Relaxed structures: I4/mmm Ca4P2O(001) on Pbcn CaB2O4(101)

3 cells of Ca4P2O(001) on 1 of CaB2O4(101), with [010] along [010]; the film is strained by −2.4% and −4.6% in the plane and +1.9% along its normal. The learned potential PET-MAD placed the film on the substrate, for up to three pairs of terminations. DFT then relaxed up to 6 Å on each side of the interface, with the rest of the substrate held and the rest of the film rigid, and the same atoms of each slab alone.

The interface (28 B, 50 Ca, 65 O and 18 P atoms), relaxed in r2SCAN+rVV10:
161
Lattice="4.2764 0 0 0 13.1272 0 0 0 53.76" pbc="T T F"
O 3.663 6.215 6.529
B 0.723 5.918 6.743
O 1.166 4.683 6.824
O 1.518 7.074 6.959
B 2.885 7.028 7.288
O 3.317 10.489 7.595
Ca 0.979 9.235 7.907
Ca 1.176 2.989 8.09
B 2.902 11.543 8.242
O 3.294 7.836 8.287
O 1.512 11.686 8.45
O 3.654 12.578 8.835
B 0.757 12.793 8.768
O 1.196 0.895 9.049
O 3.216 3.162 9.126
B 3.607 4.308 9.696
O 0.71 4.459 9.822
O 2.848 5.352 10.163
O 0.983 9.19 10.195
B 1.469 5.499 10.336
Ca 3.1 1.228 10.517
Ca 3.302 7.852 10.543
B 1.421 10.18 10.948
O 1.035 6.563 10.973
O 2.803 10.267 11.168
O 0.665 11.145 11.607
B 3.558 11.356 11.562
O 1.146 1.693 11.837
O 3.12 12.551 11.936
O 3.605 3.088 12.239
B 0.715 2.87 12.272
O 1.467 3.96 12.697
B 2.853 4.056 12.895
O 3.289 7.718 12.885
Ca 0.975 6.386 13.266
Ca 1.163 12.95 13.266
O 3.289 5.054 13.647
B 2.853 8.716 13.637
O 1.467 8.812 13.836
O 3.605 9.684 14.294
B 0.715 9.903 14.261
O 3.126 0.265 14.579
O 1.151 11.088 14.656
O 0.671 1.669 14.941
B 3.561 1.45 14.974
O 2.809 2.541 15.398
B 1.423 2.637 15.597
O 0.988 6.299 15.588
Ca 3.301 4.967 15.968
Ca 3.114 11.531 15.968
O 0.988 3.635 16.349
B 1.423 7.297 16.339
O 2.809 7.393 16.538
O 0.671 8.265 16.996
B 3.561 8.483 16.962
O 1.151 11.973 17.281
O 3.126 9.669 17.358
O 3.605 0.25 17.642
B 0.715 0.031 17.676
O 1.467 1.122 18.101
B 2.853 1.218 18.299
O 3.289 4.88 18.29
Ca 0.975 3.548 18.67
Ca 1.163 10.111 18.67
B 2.853 5.878 19.041
O 3.289 2.216 19.051
O 1.467 5.974 19.24
O 3.605 6.846 19.698
B 0.715 7.064 19.665
O 1.148 8.252 20.048
O 3.11 10.561 19.96
O 0.648 11.973 20.323
B 3.539 11.751 20.357
O 2.785 12.837 20.783
O 1.021 3.488 21.03
B 1.401 12.928 21.002
Ca 3.131 8.677 21.3
Ca 3.317 2.126 21.412
B 1.431 4.543 21.719
O 0.969 0.776 21.784
O 2.806 4.636 22.009
O 0.669 5.619 22.164
B 3.577 5.718 22.404
O 1.215 9.115 22.613
O 3.663 10.527 22.815
B 0.768 10.321 22.908
O 3.173 6.868 22.978
O 1.527 11.419 23.271
B 2.901 11.419 23.556
O 3.302 1.868 23.741
Ca 1.09 7.308 23.974
Ca 0.978 0.558 24.148
B 2.848 2.927 24.431
O 3.351 12.208 24.507
O 1.487 2.981 24.677
O 1.108 5.399 25.016
O 3.602 3.822 25.17
B 0.795 4.088 25.364
Ca 3.075 5.853 26.328
Ca 3.258 11.014 26.568
P 1.068 8.432 26.91
Ca 3.192 2.016 26.972
P 1.077 13.051 27.246
P 1.055 4.024 27.497
Ca 3.202 8.474 28.949
O 3.212 10.698 28.996
Ca 1.051 6.378 29.286
Ca 1.072 10.64 29.295
Ca 3.203 12.873 29.339
O 3.197 1.946 29.424
Ca 1.059 1.924 29.484
Ca 3.194 4.17 29.487
O 3.189 6.352 29.566
P 1.06 4.136 31.428
P 1.06 8.512 31.428
P 1.06 12.888 31.428
Ca 3.198 1.948 31.989
Ca 3.198 6.324 31.989
Ca 3.198 10.7 31.989
Ca 1.059 4.136 34.317
Ca 1.059 8.512 34.317
Ca 1.059 12.887 34.317
P 3.197 1.949 34.879
P 3.197 6.325 34.879
P 3.197 10.7 34.879
Ca 1.059 1.949 36.976
O 1.06 4.137 36.977
Ca 3.198 4.136 36.976
Ca 1.059 6.324 36.976
O 1.06 8.512 36.977
Ca 3.198 8.512 36.976
Ca 1.059 10.7 36.976
O 1.06 12.888 36.977
Ca 3.198 12.888 36.976
P 3.198 1.949 39.073
P 3.198 6.324 39.073
P 3.198 10.7 39.073
Ca 1.059 4.136 39.634
Ca 1.059 8.512 39.634
Ca 1.059 12.887 39.634
Ca 3.198 1.948 41.962
Ca 3.198 6.324 41.962
Ca 3.198 10.7 41.962
P 1.059 4.137 42.524
P 1.059 8.512 42.524
P 1.059 12.888 42.524
Ca 1.057 1.946 44.628
Ca 3.196 4.135 44.64
Ca 1.057 6.322 44.628
Ca 3.196 8.511 44.64
Ca 1.057 10.697 44.628
Ca 3.196 12.887 44.64
O 3.196 1.947 44.69
O 3.196 6.323 44.69
O 3.196 10.699 44.69
P 1.056 4.135 46.744
P 1.056 8.511 46.744
P 1.056 12.886 46.744
Ca 3.197 1.953 47.211
Ca 3.197 6.329 47.211
Ca 3.197 10.705 47.211

The strained slab of I4/mmm Ca4P2O(001) alone (36 Ca, 9 O and 18 P atoms), relaxed in r2SCAN+rVV10:
63
Lattice="4.2764 0 0 0 13.1272 0 0 0 33.6" pbc="T T F"
Ca 3.207 1.935 6.588
Ca 3.207 6.309 6.588
Ca 3.207 10.685 6.589
P 1.069 4.122 7.048
P 1.069 8.496 7.048
P 1.069 12.874 7.048
O 3.207 1.934 9.066
Ca 3.207 4.122 9.134
O 3.207 6.309 9.068
Ca 3.207 8.497 9.132
O 3.207 10.685 9.059
Ca 3.207 12.873 9.129
Ca 1.069 1.933 9.154
Ca 1.069 6.309 9.152
Ca 1.069 10.685 9.155
P 1.07 4.121 11.257
P 1.07 8.497 11.257
P 1.07 12.873 11.257
Ca 3.208 1.933 11.818
Ca 3.208 6.309 11.818
Ca 3.208 10.685 11.818
Ca 1.07 4.121 14.145
Ca 1.07 8.497 14.145
Ca 1.07 12.872 14.145
P 3.208 1.934 14.707
P 3.208 6.31 14.707
P 3.208 10.685 14.707
Ca 1.069 1.934 16.804
O 1.07 4.122 16.805
Ca 3.208 4.121 16.804
Ca 1.069 6.309 16.804
O 1.07 8.497 16.805
Ca 3.208 8.497 16.804
Ca 1.069 10.685 16.804
O 1.07 12.873 16.805
Ca 3.208 12.873 16.804
P 3.208 1.934 18.901
P 3.208 6.309 18.901
P 3.208 10.685 18.901
Ca 1.07 4.121 19.462
Ca 1.07 8.497 19.462
Ca 1.07 12.872 19.462
Ca 3.208 1.933 21.79
Ca 3.208 6.309 21.79
Ca 3.208 10.684 21.79
P 1.069 4.122 22.352
P 1.069 8.497 22.352
P 1.069 12.873 22.352
Ca 1.067 1.931 24.456
O 3.206 1.932 24.518
Ca 3.206 4.12 24.468
Ca 1.067 6.307 24.456
O 3.206 6.308 24.518
Ca 3.206 8.496 24.468
Ca 1.067 10.682 24.456
O 3.206 10.684 24.518
Ca 3.206 12.872 24.468
P 1.066 4.12 26.572
P 1.066 8.496 26.572
P 1.066 12.871 26.572
Ca 3.207 1.938 27.039
Ca 3.207 6.314 27.039
Ca 3.207 10.69 27.039
